Relaxed surfaces of H2CW2Mo2 (Pbam)

Miller indices refer to the conventional cell with roughly a = 4.7 Å, b = 10.4 Å, c = 3.0 Å. A slab's termination, or an adsorbate's site, needn't be the most stable one. Unless it was free, the lattice is the bulk crystal's, which may come from another functional.

A (010) slab (4 C, 8 H, 8 Mo and 8 W atoms), relaxed in r2SCAN:
28
Lattice="2.9856 0 0 0 4.652 0 0 0 35.4971" pbc="T T F"
H 0 2.381 7.502
Mo 1.493 3.382 8.33
W 0 1.293 9.155
C 1.493 0.015 9.925
W 0 3.446 10.815
Mo 1.493 1.147 11.718
H 0 2.31 12.565
H 0 4.648 12.605
Mo 1.493 3.479 13.382
W 0 1.127 14.295
C 1.493 2.324 15.154
W 0 3.521 16.012
Mo 1.493 1.162 16.921
H 0 0.002 17.74
H 0 2.328 17.757
Mo 1.493 3.488 18.576
W 0 1.195 19.485
C 1.493 4.65 20.343
W 0 3.453 21.203
Mo 1.493 1.153 22.115
H 0 2.322 22.892
H 0 4.636 22.932
Mo 1.493 3.473 23.779
W 0 1.12 24.682
C 1.493 2.341 25.572
W 0 3.619 26.343
Mo 1.493 1.056 27.167
H 0 0.055 27.995

A (010) slab (4 C, 8 H, 8 Mo and 8 W atoms), relaxed in r2SCAN with the first 17 atoms held:
28
Lattice="2.9856 0 0 0 4.652 0 0 0 34.6921" pbc="T T F"
Mo 1.493 1.16 11.742
H 0 2.321 12.563
H 0 4.647 12.58
Mo 1.493 3.486 13.401
W 0 1.131 14.306
C 1.493 2.326 15.168
W 0 3.521 16.031
Mo 1.493 1.166 16.935
H 0 0.005 17.757
H 0 2.331 17.773
Mo 1.493 3.492 18.595
W 0 1.195 19.499
C 1.493 0 20.362
W 0 3.457 21.224
Mo 1.493 1.16 22.129
H 0 2.321 22.95
H 0 4.647 22.967
H 0 2.34 7.559
H 0 4.533 7.681
Mo 1.493 3.412 8.319
W 0 1.248 9.161
C 1.493 0.003 9.962
W 0 3.45 10.844
Mo 1.493 3.478 23.812
W 0 1.119 24.701
C 1.493 2.346 25.6
W 0 3.678 26.378
Mo 1.493 1.037 27.149

A (100) slab (12 C, 24 H, 24 Mo and 24 W atoms), relaxed in r2SCAN:
84
Lattice="5.9713 0 0 0 10.3867 0 0 0 28.7055" pbc="T T F"
C 1.493 0.08 7.598
H 3.023 7.734 7.612
H 5.934 7.734 7.612
H 3.019 2.506 7.791
H 5.938 2.506 7.791
Mo 1.493 8.667 8.473
W 3.03 0.76 8.633
W 5.927 0.76 8.633
Mo 1.493 3.422 8.622
Mo 4.478 3.428 8.607
W 2.987 6.11 8.627
W 5.969 6.11 8.627
Mo 4.478 8.734 8.612
C 1.493 5.176 9.685
C 4.478 5.191 9.702
H 0.011 7.851 9.766
H 2.975 7.851 9.766
Mo 1.493 1.778 10.782
Mo 4.478 1.784 10.827
Mo 1.493 6.967 10.847
Mo 4.478 6.964 10.849
W 0.006 9.534 10.815
W 2.98 9.534 10.815
W 2.988 4.311 10.893
W 5.969 4.311 10.893
H 0.005 2.622 11.895
H 2.98 2.622 11.895
C 1.493 0.022 12.017
C 4.478 0.018 12.02
H 2.99 7.756 12.062
H 5.967 7.756 12.062
W 0.001 0.844 13.243
W 2.985 0.844 13.243
Mo 1.493 3.42 13.195
Mo 4.478 3.411 13.188
W 0.002 6.053 13.168
W 2.984 6.053 13.168
Mo 1.493 8.63 13.193
Mo 4.478 8.633 13.196
H 0.002 2.58 14.324
H 2.984 2.58 14.324
C 1.493 5.194 14.353
C 4.478 5.193 14.353
H 2.987 7.807 14.381
H 5.97 7.807 14.381
Mo 1.493 1.754 15.51
Mo 4.478 1.757 15.513
W 2.988 4.334 15.538
W 5.969 4.334 15.538
Mo 1.493 6.976 15.518
Mo 4.478 6.966 15.511
W 2.987 9.543 15.463
W 5.97 9.543 15.463
H 0.005 2.631 16.643
H 2.981 2.631 16.643
C 1.493 10.368 16.685
C 4.478 10.364 16.688
H 2.991 7.765 16.81
H 5.966 7.765 16.81
W 0.003 6.076 17.812
W 2.983 6.076 17.812
W 2.992 0.853 17.89
W 5.965 0.853 17.89
Mo 1.493 3.423 17.856
Mo 4.478 3.419 17.859
Mo 1.493 8.603 17.879
Mo 4.478 8.609 17.923
H 2.996 2.535 18.939
H 5.96 2.535 18.939
C 1.493 5.196 19.003
C 4.478 5.211 19.021
Mo 1.493 1.653 20.093
W 0.002 4.277 20.079
W 2.984 4.277 20.079
Mo 1.493 6.959 20.098
Mo 4.478 6.965 20.084
W 0.044 9.626 20.072
W 2.942 9.626 20.072
Mo 4.478 1.72 20.232
H 0.033 7.881 20.915
H 2.953 7.881 20.915
H 0.037 2.652 21.094
H 2.948 2.652 21.094
C 4.478 10.307 21.107

A (111) slab (10 C, 20 H, 20 Mo and 20 W atoms), relaxed in r2SCAN:
70
Lattice="5.5277 0 0 1.6126 10.6863 0 0 0 26.5577" pbc="T T F"
H 6.085 7.816 6.379
Mo 2.126 7.631 7.465
W 5.068 8.362 7.843
H 2.239 1.525 8.04
C 5.042 3.868 8.211
C 3.173 9.199 8.242
W 1.371 4.862 8.29
Mo 3.998 5.682 8.303
Mo 0.542 2.132 8.755
W 3.227 2.985 8.839
H 2.314 6.505 8.948
H 4.278 0.954 8.971
W 6.863 9.863 9.179
Mo 2.494 0.001 9.38
Mo 6.002 7.099 9.755
W 3.288 7.91 10.082
H 0.7 0.695 10.166
H 4.274 6.09 10.262
W 5.242 4.263 10.466
Mo 2.454 5.132 10.635
C 3.422 3.266 10.836
C 1.471 8.64 10.827
Mo 4.422 1.392 11.008
W 1.607 2.276 11.199
H 2.623 0.464 11.404
H 6.218 5.769 11.515
W 5.2 9.33 11.624
Mo 2.473 10.206 11.852
Mo 4.438 6.466 12.266
W 1.733 7.361 12.498
H 4.582 0.179 12.649
H 2.672 5.536 12.712
W 3.684 3.646 12.896
Mo 0.868 4.542 13.089
C 1.841 2.685 13.279
C 5.411 8.028 13.279
Mo 2.814 0.827 13.469
W 5.526 1.723 13.662
H 2.623 10.52 13.846
H 4.628 5.19 13.908
W 3.561 8.694 14.06
Mo 6.384 9.589 14.292
Mo 2.822 5.85 14.706
W 5.623 6.726 14.934
H 4.604 10.287 15.043
H 1.059 4.905 15.154
W 2.075 3.093 15.358
Mo 4.787 3.977 15.549
C 5.788 2.103 15.722
C 3.824 7.416 15.731
Mo 1.228 0.237 15.922
W 3.968 1.107 16.092
H 6.549 9.966 16.296
H 2.982 4.674 16.392
W 2.007 8.146 16.475
Mo 4.82 8.956 16.803
Mo 1.188 5.369 17.178
W 3.959 6.193 17.378
H 4.932 4.415 17.586
H 2.98 9.551 17.61
W 0.455 2.385 17.719
Mo 3.14 3.237 17.803
W 2.311 0.507 18.268
C 4.167 1.502 18.347
C 2.121 6.856 18.315
Mo 6.824 10.373 18.255
H 1.443 3.844 18.517
W 5.755 7.694 18.714
Mo 3.168 8.424 19.093
H 4.737 8.239 20.178

A (110) slab (6 C, 12 H, 12 Mo and 12 W atoms), relaxed in r2SCAN:
42
Lattice="2.9856 0 0 0 11.3809 0 0 0 29.6016" pbc="T T F"
H 0 9.079 7.435
Mo 1.493 10.089 8.23
W 0 8.009 9.21
H 0 10.129 9.425
W 0 0.586 9.881
Mo 1.493 5.49 10.323
C 1.493 1.954 10.415
C 1.493 7.533 10.563
Mo 1.493 9.657 10.875
W 0 3.127 11.286
H 0 5.121 11.571
H 0 10.935 11.582
W 0 7.254 12.014
Mo 1.493 0.754 12.332
Mo 1.493 4.941 13.027
W 0 9.792 13.375
H 0 0.499 13.703
H 0 6.188 13.736
W 0 2.542 13.99
Mo 1.493 7.395 14.478
C 1.493 3.803 14.801
C 1.493 9.493 14.801
Mo 1.493 0.211 15.124
W 0 5.064 15.612
H 0 1.418 15.866
H 0 7.107 15.898
W 0 9.195 16.226
Mo 1.493 2.666 16.575
Mo 1.493 6.852 17.27
W 0 0.352 17.587
H 0 2.485 18.031
H 0 8.052 18.019
W 0 4.479 18.316
Mo 1.493 9.33 18.727
C 1.493 0.073 19.038
C 1.493 5.652 19.187
Mo 1.493 2.116 19.278
W 0 7.02 19.721
H 0 8.858 20.177
W 0 10.978 20.392
Mo 1.493 8.898 21.372
H 0 9.908 22.166
